Relaxed crystal structures

AlSiCN (Pmc21), relaxed in r2SCAN:
{"group": "Pmc2_1", "cell": {"a": 3.087, "b": 10.701, "c": 5.03}, "sites": [["Si", "2a", 0, 0.1656, 0.5], ["C", "2a", 0, 0.1608, 0.8697], ["Si", "2b", 0.5, 0.0814, -0.0067], ["C", "2b", 0.5, 0.087, 0.3706], ["Al", "2a", 0, 0.3325, 0.0087], ["N", "2a", 0, 0.3276, 0.3933], ["Al", "2b", 0.5, 0.4141, 0.516], ["N", "2b", 0.5, 0.4205, 0.8934]]}

AlSiCN (P3m1), relaxed in r2SCAN:
{"group": "P3m1", "cell": {"a": 3.087, "c": 20.139}, "sites": [["Si", "1b", "1/3", "2/3", 0], ["C", "1b", "1/3", "2/3", 0.0967], ["Si", "1c", "2/3", "1/3", 0.125], ["C", "1c", "2/3", "1/3", 0.2217], ["Si", "1b", "1/3", "2/3", 0.2501], ["C", "1b", "1/3", "2/3", 0.3468], ["Si", "1c", "2/3", "1/3", 0.3748], ["N", "1c", "2/3", "1/3", 0.4645], ["Al", "1b", "1/3", "2/3", 0.4966], ["N", "1b", "1/3", "2/3", 0.5889], ["Al", "1c", "2/3", "1/3", 0.6218], ["N", "1c", "2/3", "1/3", 0.714], ["Al", "1b", "1/3", "2/3", 0.7469], ["N", "1b", "1/3", "2/3", 0.8391], ["Al", "1c", "2/3", "1/3", 0.8723], ["C", "1c", "2/3", "1/3", 0.9717]]}
